Relaxed structures from a DFT study of Sn on Si's site at the Si core of the basal 90° Shockley partial in SiC (P63mc)

They can include metastable forms and reference structures, such as a clean host or a free molecule. Learned potentials proposed many of the starting structures, and made any amorphous part.

The defect in the dipole's cell (C448Si447Sn), relaxed in r2SCAN:
896
Lattice="19.5527 -20.1928 -1.5565 17.7566 20.1928 1.5522 0 0 12.3107" pbc="T T T"
C 8.889 -5.503 -0.064
C 26.43 -2.762 -0.061
C 17.587 -17.963 -0.013
Si 19.377 -17.341 -0.009
C 19.459 -15.449 -0.011
Si 15.946 -14.788 -0.01
Si 21.247 -14.825 -0.012
C 15.973 -12.9 -0.011
C 21.284 -12.923 -0.014
Si 14.208 -12.271 -0.011
Si 19.513 -12.289 -0.012
Si 24.853 -12.312 -0.021
C 14.204 -10.398 -0.012
C 19.518 -10.398 -0.012
C 24.864 -10.401 -0.015
Si 12.428 -9.788 -0.013
Si 17.74 -9.766 -0.011
Si 23.079 -9.763 -0.013
Si 28.432 -9.761 -0.016
C 12.409 -7.915 -0.019
C 17.716 -7.874 -0.011
C 23.065 -7.856 -0.01
C 28.441 -7.831 -0.009
Si 8.882 -7.352 -0.036
Si 14.168 -7.282 -0.013
Si 19.484 -7.244 -0.01
Si 24.845 -7.214 -0.01
Si 30.238 -7.212 -0.02
C 14.126 -5.405 -0.01
C 19.427 -5.354 -0.008
C 24.803 -5.313 -0.007
C 30.269 -5.301 -0.028
Si 10.643 -4.886 -0.02
Si 5.41 -4.812 -0.022
Si 15.87 -4.748 -0.007
Si 21.191 -4.711 -0.009
Si 26.584 -4.655 -0.001
Si 32.092 -4.69 -0.016
C 10.652 -3.056 -0.01
C 5.494 -2.926 -0.02
C 15.769 -2.857 0
C 21.073 -2.815 -0.012
C 32.204 -2.784 -0.031
Si 13.985 -2.254 0.002
Si 3.794 -2.238 0.01
Si 19.256 -2.2 -0.006
Si 24.591 -2.135 -0.016
Si 30.43 -2.107 -0.039
C 13.783 -0.366 0.026
C 19.051 -0.314 -0.003
C 36.02 -0.302 -0.006
C 4.059 -0.346 0.07
Si 5.936 0.243 0.121
Si 11.99 0.229 0.069
Si 27.184 0.586 0.364
Si 9.406 0.204 1.2
C 8.073 -3.028 1.361
Si 25.081 0.52 1.406
C 8.969 2.095 1.411
C 20.238 -17.98 1.533
C 22.123 -15.467 1.528
C 16.812 -15.429 1.528
Si 23.922 -14.852 1.52
Si 18.589 -14.807 1.527
C 13.328 -12.875 1.529
C 18.625 -12.912 1.527
C 23.954 -12.941 1.52
Si 16.858 -12.279 1.527
Si 22.178 -12.299 1.525
C 11.549 -10.407 1.527
C 16.859 -10.397 1.527
C 22.187 -10.4 1.526
C 27.539 -10.41 1.522
Si 9.772 -9.805 1.524
Si 15.083 -9.775 1.527
Si 20.405 -9.766 1.528
Si 25.76 -9.757 1.524
C 9.764 -7.941 1.511
C 15.06 -7.892 1.525
C 20.384 -7.866 1.529
C 25.759 -7.834 1.529
Si 11.528 -7.324 1.525
Si 16.82 -7.257 1.528
Si 22.158 -7.233 1.529
Si 27.547 -7.181 1.534
C 6.257 -5.456 1.515
C 11.507 -5.463 1.528
C 16.767 -5.372 1.531
C 22.105 -5.338 1.531
C 27.55 -5.243 1.546
Si 8.03 -4.876 1.456
Si 13.239 -4.786 1.528
Si 18.52 -4.728 1.531
Si 23.878 -4.69 1.533
Si 29.42 -4.668 1.532
C 2.894 -2.871 1.54
C 13.165 -2.896 1.54
C 18.404 -2.834 1.534
C 23.757 -2.792 1.536
C 29.642 -2.799 1.529
Si 6.375 -2.358 1.525
Si 11.395 -2.31 1.524
Si 16.604 -2.217 1.541
Si 21.923 -2.181 1.533
Si 33.138 -2.172 1.527
C 21.687 -0.296 1.531
C 33.374 -0.277 1.503
Si 19.889 0.327 1.54
Si 35.173 0.338 1.525
Si 29.977 0.44 1.528
C 3.358 2.194 1.55
C 14.382 2.178 1.549
C 19.724 2.219 1.542
Si 5.186 2.796 1.543
Si 10.754 2.757 1.513
Si 16.153 2.822 1.545
Si 21.468 2.863 1.542
Si 31.875 2.912 1.546
C 5.251 4.697 1.534
C 10.689 4.66 1.529
C 16.068 4.712 1.542
C 21.396 4.748 1.547
C 31.931 4.793 1.545
Si 7.058 5.307 1.507
Si 12.47 5.316 1.538
Si 17.838 5.355 1.543
C 7.078 7.229 1.525
C 12.444 7.227 1.539
C 17.798 7.25 1.543
C 23.118 7.283 1.549
C 28.426 7.329 1.544
Si 10.655 7.854 1.536
Si 16.013 7.87 1.542
Si 21.342 7.887 1.545
Si 26.65 7.919 1.55
C 10.658 9.772 1.54
C 16.008 9.765 1.543
C 21.329 9.765 1.543
C 26.643 9.779 1.539
Si 14.23 10.402 1.543
Si 19.558 10.396 1.543
Si 24.867 10.384 1.54
C 14.253 12.309 1.546
C 19.573 12.287 1.544
C 24.865 12.252 1.535
Si 16.042 12.929 1.546
Si 21.348 12.899 1.541
C 16.1 14.824 1.548
C 21.391 14.781 1.542
Si 17.896 15.45 1.548
Sn 27.63 -2.094 1.596
C 11.155 -0.421 1.59
C 1.351 -0.317 1.551
C 16.388 -0.331 1.557
Si 3.157 0.302 1.567
Si 14.568 0.285 1.581
C 30.107 2.322 1.561
C 24.916 2.378 1.557
Si 26.664 3.004 1.612
C 26.664 4.856 1.578
Si 23.147 5.403 1.554
Si 28.427 5.466 1.551
C 18.014 17.346 1.554
Si 16.268 17.995 1.55
C 28.214 -0.056 1.741
C 6.748 -0.522 1.757
C 8.279 -0.527 2.47
Si 8.809 -2.357 2.904
Si 8.882 -7.339 3.045
C 8.878 -5.479 3.019
Si 10.617 -4.831 3.048
C 24.401 -0.247 3.008
C 30.839 -0.237 3.024
Si 7.944 2.719 2.97
C 7.956 4.642 3.024
C 17.582 -17.962 3.068
Si 19.373 -17.341 3.07
C 19.456 -15.448 3.067
Si 15.954 -14.778 3.068
Si 21.244 -14.824 3.066
C 15.978 -12.894 3.068
C 21.283 -12.922 3.064
Si 14.21 -12.274 3.07
Si 19.511 -12.289 3.066
Si 24.855 -12.314 3.057
C 14.206 -10.402 3.067
C 19.518 -10.398 3.067
C 24.865 -10.402 3.063
Si 12.431 -9.793 3.065
Si 17.739 -9.767 3.067
Si 23.08 -9.763 3.065
Si 28.432 -9.76 3.062
C 12.416 -7.925 3.059
C 17.715 -7.875 3.068
C 23.066 -7.856 3.068
C 28.441 -7.829 3.073
Si 14.17 -7.283 3.063
Si 19.483 -7.245 3.069
Si 24.846 -7.214 3.069
Si 30.238 -7.212 3.078
C 14.129 -5.406 3.063
C 19.426 -5.355 3.071
C 24.807 -5.313 3.073
C 30.271 -5.3 3.091
Si 5.411 -4.818 3.064
Si 15.869 -4.747 3.07
Si 21.188 -4.713 3.071
Si 26.588 -4.652 3.106
Si 32.098 -4.697 3.078
C 5.499 -2.94 3.071
C 10.575 -2.936 3.055
C 15.766 -2.853 3.077
C 21.066 -2.82 3.072
C 32.222 -2.801 3.093
Si 3.789 -2.248 3.08
Si 13.976 -2.247 3.084
Si 19.253 -2.201 3.074
Si 24.625 -2.138 3.075
Si 30.466 -2.109 3.08
C 13.697 -0.366 3.138
C 3.977 -0.35 3.109
C 19.041 -0.316 3.073
C 36.01 -0.301 3.077
Si 5.769 0.241 3.145
Si 0.511 0.322 3.094
Si 17.243 0.311 3.085
Si 22.547 0.356 3.051
Si 32.581 0.367 3.058
C 6.072 2.131 3.066
C 11.663 2.12 3.084
C 17.069 2.204 3.081
C 22.354 2.244 3.083
C 32.721 2.263 3.079
Si 2.492 2.83 3.092
Si 13.453 2.783 3.088
Si 18.824 2.843 3.079
Si 24.072 2.927 3.104
Si 34.495 2.874 3.078
Si 29.288 3.017 3.1
C 13.378 4.681 3.079
C 18.741 4.73 3.081
C 24.031 4.8 3.103
C 29.305 4.865 3.086
Si 9.76 5.279 3.063
Si 15.158 5.335 3.081
Si 20.5 5.373 3.084
Si 31.076 5.445 3.084
Si 25.781 5.451 3.112
C 9.759 7.208 3.074
C 15.123 7.239 3.081
C 20.463 7.262 3.083
C 25.769 7.316 3.093
Si 7.979 7.862 3.068
Si 13.334 7.86 3.08
Si 18.683 7.878 3.082
Si 23.993 7.905 3.087
Si 29.311 7.923 3.084
C 13.333 9.767 3.082
C 18.673 9.765 3.082
C 23.983 9.771 3.08
Si 11.554 10.418 3.08
Si 16.899 10.399 3.082
Si 22.211 10.391 3.081
C 11.57 12.341 3.084
C 16.92 12.297 3.084
C 22.217 12.271 3.08
Si 18.701 12.918 3.084
Si 23.99 12.869 3.073
Si 13.368 12.951 3.084
C 18.757 14.808 3.086
C 13.417 14.853 3.085
Si 20.542 15.427 3.084
Si 15.229 15.468 3.087
C 15.344 17.366 3.089
Si 18.918 17.979 3.094
C 26.438 -2.759 3.226
Si 11.82 0.22 3.186
C 27.533 2.413 3.167
Si 27.894 0.612 3.466
Si 8.341 0.214 4.291
C 8.059 -3.007 4.494
Si 29.985 0.551 4.481
C 8.798 2.082 4.501
C 20.236 -17.978 4.607
C 22.122 -15.465 4.603
C 16.808 -15.433 4.607
Si 23.922 -14.85 4.595
Si 18.587 -14.81 4.607
C 13.323 -12.886 4.608
C 18.623 -12.914 4.606
C 23.954 -12.94 4.596
Si 16.857 -12.28 4.607
Si 22.178 -12.298 4.602
C 11.549 -10.408 4.604
C 16.858 -10.397 4.607
C 22.188 -10.398 4.605
C 27.539 -10.411 4.598
Si 9.773 -9.806 4.599
Si 15.083 -9.773 4.605
Si 20.406 -9.764 4.606
Si 25.759 -9.757 4.603
C 9.764 -7.943 4.583
C 15.059 -7.89 4.604
C 20.386 -7.864 4.607
C 25.757 -7.835 4.608
Si 11.527 -7.321 4.589
Si 16.819 -7.257 4.606
Si 22.162 -7.229 4.607
Si 27.544 -7.187 4.617
C 6.258 -5.462 4.596
C 11.505 -5.457 4.581
C 16.765 -5.372 4.609
C 22.111 -5.333 4.61
C 27.533 -5.259 4.634
Si 8.021 -4.867 4.555
Si 13.245 -4.798 4.602
Si 18.518 -4.728 4.61
Si 23.884 -4.677 4.612
Si 29.338 -4.609 4.607
C 2.897 -2.866 4.621
C 13.179 -2.918 4.612
C 18.402 -2.835 4.613
C 23.762 -2.774 4.619
C 29.335 -2.632 4.596
Si 11.414 -2.364 4.625
Si 6.379 -2.299 4.607
Si 16.605 -2.217 4.616
Si 21.923 -2.177 4.612
Si 33.15 -2.172 4.618
C 1.366 -0.317 4.641
C 16.402 -0.331 4.623
C 21.685 -0.295 4.583
C 33.375 -0.279 4.613
Si 14.593 0.287 4.639
Si 19.886 0.327 4.603
Si 35.17 0.339 4.62
Si 25.118 0.387 4.602
C 3.372 2.188 4.634
C 14.397 2.18 4.622
C 19.718 2.22 4.617
C 24.96 2.287 4.636
C 30.152 2.402 4.627
Si 10.684 2.685 4.597
Si 5.206 2.781 4.626
Si 16.161 2.825 4.62
Si 21.461 2.864 4.619
Si 31.901 2.944 4.621
C 10.656 4.62 4.608
C 5.259 4.686 4.614
C 16.072 4.714 4.619
C 21.393 4.75 4.622
C 31.945 4.815 4.621
Si 7.066 5.294 4.586
Si 12.453 5.296 4.615
Si 17.841 5.356 4.62
Si 23.14 5.416 4.63
Si 28.426 5.455 4.635
C 7.081 7.221 4.603
C 12.436 7.216 4.617
C 17.8 7.251 4.621
C 23.114 7.291 4.626
C 28.426 7.322 4.626
Si 10.653 7.854 4.613
Si 16.015 7.87 4.619
Si 21.339 7.89 4.623
Si 26.65 7.918 4.629
C 10.658 9.773 4.618
C 16.008 9.765 4.62
C 21.327 9.767 4.62
C 26.643 9.777 4.617
Si 14.231 10.404 4.62
Si 19.557 10.396 4.621
Si 24.868 10.386 4.618
C 14.253 12.312 4.623
C 19.572 12.286 4.622
C 24.866 12.256 4.612
Si 16.042 12.93 4.623
Si 21.347 12.898 4.62
C 16.1 14.825 4.626
C 21.391 14.779 4.621
Si 17.896 15.451 4.626
C 18.013 17.349 4.633
Si 16.264 17.996 4.632
Si 27.352 -2.066 4.706
C 6.596 -0.403 4.686
Si 3.185 0.298 4.666
Si 26.668 2.99 4.686
C 26.66 4.847 4.657
C 11.024 -0.534 4.834
C 26.897 -0.225 4.794
C 9.483 -0.554 5.511
Si 8.974 -2.386 5.969
C 17.585 -17.964 6.143
Si 19.375 -17.342 6.147
C 19.458 -15.449 6.145
Si 15.941 -14.794 6.145
Si 21.246 -14.825 6.144
C 15.97 -12.904 6.145
C 21.284 -12.923 6.142
Si 14.206 -12.273 6.145
Si 19.512 -12.289 6.144
Si 24.853 -12.312 6.135
C 14.203 -10.4 6.143
C 19.519 -10.398 6.144
C 24.864 -10.401 6.141
Si 12.428 -9.788 6.142
Si 17.74 -9.766 6.145
Si 23.082 -9.758 6.143
Si 28.434 -9.764 6.139
C 12.409 -7.915 6.136
C 17.716 -7.874 6.145
C 23.072 -7.847 6.146
C 28.443 -7.837 6.148
Si 8.882 -7.352 6.12
Si 14.168 -7.282 6.143
Si 19.484 -7.243 6.146
Si 24.854 -7.201 6.147
Si 30.235 -7.207 6.139
C 8.889 -5.503 6.091
C 14.126 -5.405 6.146
C 19.427 -5.354 6.148
C 30.261 -5.289 6.135
Si 10.643 -4.886 6.135
Si 5.411 -4.812 6.133
Si 15.869 -4.748 6.148
Si 21.189 -4.71 6.148
Si 32.084 -4.689 6.144
C 10.652 -3.055 6.145
C 5.494 -2.926 6.135
C 32.168 -2.782 6.139
Si 30.376 -2.107 6.125
C 24.23 -0.262 6.105
C 30.649 -0.214 6.084
Si 22.485 0.349 6.131
Si 32.505 0.373 6.128
C 11.689 2.121 6.14
Si 7.955 2.723 6.089
C 7.96 4.645 6.124
Si 9.761 5.283 6.143
Si 7.979 7.862 6.145
C 24.823 -5.287 6.153
Si 26.615 -4.62 6.191
C 15.768 -2.857 6.155
C 21.065 -2.814 6.15
Si 13.985 -2.254 6.157
Si 3.795 -2.238 6.165
Si 19.252 -2.199 6.152
Si 24.624 -2.118 6.172
C 13.783 -0.366 6.181
C 4.06 -0.346 6.225
C 19.049 -0.313 6.154
C 36.021 -0.303 6.152
Si 11.99 0.229 6.224
Si 0.507 0.323 6.168
Si 17.237 0.311 6.166
C 6.103 2.14 6.182
C 17.066 2.204 6.162
C 22.345 2.245 6.154
C 32.705 2.259 6.159
C 27.517 2.359 6.232
Si 2.49 2.833 6.166
Si 13.465 2.795 6.152
Si 18.824 2.84 6.159
Si 24.065 2.934 6.158
Si 34.487 2.869 6.16
Si 29.272 2.952 6.18
C 13.383 4.688 6.154
C 18.741 4.728 6.16
C 24.027 4.803 6.162
C 29.294 4.825 6.172
Si 15.161 5.338 6.156
Si 20.5 5.372 6.162
Si 25.78 5.449 6.186
Si 31.065 5.428 6.161
C 9.76 7.21 6.151
C 15.125 7.24 6.157
C 20.463 7.261 6.161
C 25.768 7.315 6.171
Si 13.335 7.859 6.155
Si 18.683 7.878 6.16
Si 23.992 7.905 6.165
Si 29.311 7.923 6.162
C 13.335 9.764 6.157
C 18.673 9.765 6.16
C 23.983 9.771 6.158
Si 11.557 10.412 6.159
Si 16.899 10.399 6.16
Si 22.211 10.391 6.159
C 11.577 12.328 6.165
C 16.92 12.298 6.162
C 22.217 12.27 6.157
Si 13.372 12.947 6.165
Si 18.701 12.918 6.161
Si 23.991 12.866 6.152
C 13.424 14.846 6.17
C 18.757 14.809 6.164
Si 20.542 15.43 6.162
Si 15.232 15.466 6.168
C 15.352 17.364 6.175
Si 18.92 17.98 6.175
C 26.556 -2.682 6.269
Si 5.936 0.243 6.276
Si 27.171 0.542 6.528
Si 9.406 0.204 7.355
C 8.074 -3.027 7.517
Si 8.03 -4.876 7.611
Si 25.078 0.533 7.56
C 8.969 2.095 7.566
C 20.238 -17.98 7.688
C 22.123 -15.467 7.683
C 16.809 -15.431 7.683
Si 23.922 -14.852 7.676
Si 18.587 -14.809 7.682
C 13.326 -12.88 7.684
C 18.623 -12.913 7.682
C 23.954 -12.941 7.675
Si 16.857 -12.281 7.682
Si 22.179 -12.297 7.68
C 11.548 -10.408 7.682
C 16.858 -10.398 7.682
C 22.189 -10.397 7.682
C 27.539 -10.412 7.677
Si 9.772 -9.805 7.679
Si 15.083 -9.775 7.682
Si 20.406 -9.764 7.683
Si 25.759 -9.757 7.679
C 9.764 -7.941 7.666
C 15.059 -7.893 7.68
C 20.387 -7.864 7.684
C 25.76 -7.834 7.684
Si 11.528 -7.324 7.681
Si 16.819 -7.257 7.684
Si 22.162 -7.228 7.685
Si 27.548 -7.192 7.689
C 6.258 -5.456 7.67
C 11.507 -5.463 7.683
C 16.765 -5.372 7.686
C 22.11 -5.333 7.687
C 27.555 -5.271 7.702
Si 13.239 -4.786 7.684
Si 18.517 -4.727 7.687
Si 23.883 -4.678 7.689
Si 29.384 -4.656 7.688
C 2.896 -2.872 7.696
C 13.165 -2.896 7.696
C 18.399 -2.834 7.69
C 23.76 -2.784 7.692
C 29.454 -2.758 7.689
Si 6.375 -2.358 7.68
Si 11.395 -2.31 7.68
Si 16.601 -2.217 7.696
Si 21.923 -2.178 7.689
Si 33.122 -2.173 7.683
C 11.155 -0.421 7.746
C 1.353 -0.317 7.706
C 16.387 -0.331 7.713
C 21.688 -0.294 7.687
C 33.368 -0.28 7.658
Si 3.158 0.302 7.722
Si 14.567 0.285 7.737
Si 19.889 0.327 7.696
Si 35.169 0.337 7.681
Si 29.93 0.397 7.683
C 3.358 2.194 7.705
C 14.381 2.178 7.704
C 19.723 2.22 7.698
C 30.086 2.291 7.717
C 24.912 2.386 7.71
Si 5.186 2.796 7.698
Si 10.754 2.757 7.669
Si 16.153 2.822 7.7
Si 21.468 2.864 7.697
Si 31.862 2.896 7.702
C 5.252 4.697 7.689
C 10.689 4.66 7.684
C 16.068 4.712 7.697
C 21.395 4.749 7.702
C 31.923 4.782 7.7
C 26.665 4.85 7.732
Si 7.059 5.307 7.662
Si 12.47 5.316 7.693
Si 17.838 5.355 7.698
Si 23.146 5.404 7.709
Si 28.426 5.462 7.706
C 7.078 7.229 7.68
C 12.445 7.226 7.695
C 17.798 7.25 7.698
C 23.118 7.283 7.704
C 28.425 7.326 7.7
Si 10.656 7.853 7.692
Si 16.014 7.87 7.697
Si 21.341 7.887 7.7
Si 26.65 7.92 7.705
C 10.659 9.77 7.696
C 16.008 9.764 7.698
C 21.329 9.765 7.698
C 26.643 9.78 7.694
Si 14.231 10.401 7.698
Si 19.558 10.396 7.698
Si 24.867 10.384 7.696
C 14.254 12.308 7.702
C 19.573 12.286 7.699
C 24.865 12.252 7.69
Si 16.043 12.929 7.702
Si 21.348 12.899 7.697
C 16.101 14.823 7.705
C 21.392 14.78 7.697
Si 17.897 15.449 7.705
C 18.014 17.346 7.712
Si 16.268 17.995 7.71
Si 27.657 -2.09 7.762
Si 26.664 2.994 7.762
C 6.748 -0.522 7.912
C 28.158 -0.235 7.895
C 8.279 -0.527 8.625
Si 8.809 -2.357 9.06
Si 7.944 2.719 9.125
C 17.582 -17.963 9.221
Si 19.373 -17.341 9.224
C 19.456 -15.448 9.222
Si 15.952 -14.78 9.223
Si 21.244 -14.824 9.22
C 15.978 -12.896 9.223
C 21.283 -12.922 9.219
Si 14.209 -12.274 9.224
Si 19.511 -12.289 9.221
Si 24.855 -12.314 9.212
C 14.206 -10.402 9.222
C 19.518 -10.398 9.221
C 24.865 -10.402 9.218
Si 12.431 -9.793 9.22
Si 17.739 -9.767 9.222
Si 23.082 -9.759 9.22
Si 28.433 -9.764 9.218
C 12.416 -7.925 9.214
C 17.715 -7.875 9.222
C 23.072 -7.848 9.223
C 28.443 -7.837 9.226
Si 8.882 -7.339 9.2
Si 14.17 -7.283 9.218
Si 19.483 -7.244 9.223
Si 24.855 -7.203 9.223
Si 30.236 -7.208 9.23
C 8.878 -5.479 9.174
C 14.129 -5.406 9.219
C 19.425 -5.355 9.225
C 24.825 -5.291 9.223
C 30.263 -5.29 9.239
Si 5.411 -4.818 9.219
Si 10.617 -4.831 9.204
Si 15.869 -4.747 9.225
Si 21.187 -4.712 9.224
Si 32.091 -4.697 9.23
Si 26.617 -4.624 9.226
C 5.5 -2.94 9.227
C 10.575 -2.936 9.21
C 15.764 -2.853 9.233
C 21.06 -2.819 9.221
C 32.188 -2.801 9.235
C 26.563 -2.688 9.211
Si 3.79 -2.248 9.235
Si 13.976 -2.247 9.24
Si 19.25 -2.201 9.227
Si 24.667 -2.123 9.196
Si 30.414 -2.112 9.228
C 19.04 -0.316 9.228
C 36.011 -0.302 9.23
C 24.408 -0.239 9.158
C 30.825 -0.248 9.174
Si 0.512 0.321 9.248
Si 17.243 0.311 9.24
Si 22.55 0.358 9.206
Si 32.57 0.362 9.209
C 6.072 2.131 9.221
C 11.663 2.12 9.24
C 17.069 2.204 9.237
C 22.354 2.245 9.238
C 32.715 2.257 9.234
Si 2.492 2.83 9.247
Si 13.453 2.783 9.243
Si 18.824 2.843 9.235
Si 34.49 2.872 9.233
C 7.956 4.641 9.18
C 13.378 4.681 9.234
C 18.741 4.73 9.237
C 29.301 4.855 9.24
Si 9.76 5.279 9.219
Si 15.158 5.335 9.237
Si 20.5 5.373 9.239
Si 31.072 5.439 9.239
C 9.759 7.207 9.229
C 15.123 7.239 9.236
C 20.463 7.262 9.239
C 25.768 7.316 9.247
Si 7.978 7.861 9.223
Si 13.334 7.86 9.236
Si 18.684 7.878 9.237
Si 23.993 7.905 9.242
Si 29.31 7.922 9.239
C 13.333 9.766 9.237
C 18.673 9.765 9.237
C 23.983 9.771 9.236
Si 11.554 10.418 9.236
Si 16.9 10.398 9.237
Si 22.211 10.391 9.236
C 11.57 12.342 9.24
C 16.921 12.296 9.239
C 22.217 12.271 9.235
Si 18.702 12.917 9.239
Si 23.99 12.869 9.228
Si 13.369 12.951 9.239
C 18.758 14.807 9.241
C 13.415 14.851 9.241
Si 20.543 15.427 9.239
Si 15.226 15.467 9.242
C 15.334 17.366 9.244
Si 18.92 17.979 9.25
C 13.697 -0.365 9.294
C 3.978 -0.35 9.264
Si 5.769 0.24 9.3
Si 11.82 0.22 9.341
C 27.529 2.382 9.308
Si 24.07 2.929 9.259
Si 29.28 3.003 9.252
C 24.03 4.801 9.258
Si 25.781 5.451 9.263
Si 27.881 0.568 9.604
Si 8.341 0.214 10.447
C 8.059 -3.007 10.65
Si 29.979 0.544 10.634
C 9.764 -7.944 10.739
Si 11.527 -7.322 10.744
C 11.505 -5.457 10.736
Si 8.021 -4.867 10.71
C 23.767 -2.775 10.736
Si 21.926 -2.178 10.75
C 21.686 -0.295 10.735
C 8.798 2.081 10.656
Si 7.066 5.293 10.742
C 20.236 -17.978 10.762
C 22.122 -15.465 10.758
C 16.809 -15.432 10.762
Si 23.922 -14.85 10.751
Si 18.588 -14.809 10.762
C 13.324 -12.884 10.763
C 18.624 -12.913 10.761
C 23.954 -12.94 10.751
Si 16.858 -12.279 10.762
Si 22.178 -12.298 10.756
C 11.549 -10.407 10.759
C 16.858 -10.397 10.761
C 22.188 -10.398 10.758
C 27.539 -10.411 10.754
Si 9.772 -9.806 10.754
Si 15.083 -9.773 10.76
Si 20.406 -9.764 10.76
Si 25.759 -9.758 10.757
C 15.059 -7.89 10.759
C 20.386 -7.864 10.761
C 25.757 -7.836 10.762
Si 16.82 -7.257 10.761
Si 22.162 -7.229 10.762
Si 27.544 -7.188 10.763
C 6.258 -5.462 10.752
C 16.766 -5.372 10.764
C 22.111 -5.333 10.762
C 27.532 -5.261 10.771
Si 13.245 -4.798 10.758
Si 18.519 -4.728 10.765
Si 23.885 -4.678 10.757
Si 29.338 -4.61 10.767
C 2.897 -2.866 10.775
C 13.179 -2.918 10.767
C 18.402 -2.835 10.768
C 29.337 -2.633 10.771
Si 11.414 -2.364 10.78
Si 6.379 -2.299 10.763
Si 16.605 -2.217 10.772
Si 33.151 -2.173 10.757
Si 27.352 -2.07 10.795
C 6.597 -0.403 10.842
C 1.366 -0.317 10.796
C 16.402 -0.331 10.778
C 33.375 -0.28 10.76
Si 3.185 0.298 10.821
Si 14.593 0.287 10.794
Si 19.887 0.327 10.757
Si 35.17 0.339 10.771
Si 25.119 0.386 10.757
C 3.372 2.188 10.789
C 14.397 2.18 10.777
C 19.719 2.219 10.773
C 24.96 2.286 10.791
C 30.145 2.396 10.781
Si 10.684 2.685 10.752
Si 5.206 2.781 10.782
Si 16.161 2.825 10.776
Si 21.462 2.864 10.775
Si 31.897 2.94 10.776
Si 26.666 2.988 10.829
C 10.656 4.619 10.764
C 5.259 4.686 10.769
C 16.072 4.714 10.774
C 21.393 4.75 10.778
C 26.661 4.845 10.803
C 31.943 4.812 10.776
Si 12.453 5.295 10.77
Si 17.841 5.356 10.776
Si 23.141 5.416 10.785
Si 28.426 5.454 10.788
C 7.081 7.221 10.758
C 12.437 7.215 10.772
C 17.8 7.251 10.776
C 23.115 7.29 10.781
C 28.426 7.321 10.78
Si 10.653 7.853 10.768
Si 16.015 7.87 10.775
Si 21.339 7.89 10.778
Si 26.65 7.917 10.783
C 10.658 9.77 10.772
C 16.008 9.765 10.776
C 21.327 9.767 10.776
C 26.643 9.777 10.772
Si 14.231 10.404 10.775
Si 19.558 10.396 10.776
Si 24.868 10.386 10.773
C 14.254 12.31 10.777
C 19.572 12.286 10.777
C 24.866 12.256 10.767
Si 16.043 12.93 10.777
Si 21.347 12.898 10.775
C 16.101 14.824 10.779
C 21.391 14.779 10.776
Si 17.897 15.451 10.78
C 18.013 17.349 10.785
Si 16.265 17.995 10.782
C 11.024 -0.534 10.99
C 26.898 -0.228 10.961
C 9.483 -0.554 11.667
Si 8.974 -2.386 12.124
C 30.666 -0.208 12.237
Si 7.955 2.722 12.244
C 24.229 -0.269 12.257
Si 0.507 0.323 12.322
Si 17.238 0.311 12.321
Si 22.485 0.347 12.285
Si 32.515 0.376 12.279
C 6.102 2.14 12.337
C 11.689 2.121 12.295
C 17.067 2.203 12.317
C 22.346 2.243 12.309
C 32.709 2.262 12.312
Si 2.49 2.833 12.321
Si 13.465 2.795 12.307
Si 18.824 2.84 12.315
Si 24.068 2.931 12.315
Si 34.49 2.871 12.314
Si 29.275 2.962 12.333
C 7.96 4.645 12.279
C 13.383 4.688 12.31
C 18.741 4.728 12.315
C 24.029 4.801 12.318
C 29.296 4.832 12.326
Si 9.761 5.282 12.298
Si 15.161 5.338 12.311
Si 20.501 5.372 12.317
Si 25.782 5.448 12.339
Si 31.067 5.433 12.317
C 9.76 7.21 12.306
C 15.125 7.24 12.313
C 20.463 7.261 12.317
C 25.769 7.314 12.324
Si 7.979 7.862 12.301
Si 13.335 7.859 12.31
Si 18.683 7.878 12.315
Si 23.993 7.904 12.32
Si 29.311 7.924 12.316
C 13.335 9.764 12.312
C 18.673 9.765 12.315
C 23.983 9.771 12.313
Si 11.557 10.412 12.312
Si 16.899 10.399 12.315
Si 22.211 10.39 12.314
C 11.577 12.328 12.315
C 16.92 12.297 12.317
C 22.217 12.27 12.313
Si 13.372 12.947 12.317
Si 18.701 12.918 12.316
Si 23.991 12.866 12.308
C 13.424 14.846 12.319
C 18.757 14.809 12.318
Si 20.542 15.43 12.317
Si 15.232 15.466 12.319
C 15.353 17.363 12.319
Si 18.92 17.98 12.329
C 27.513 2.389 12.378
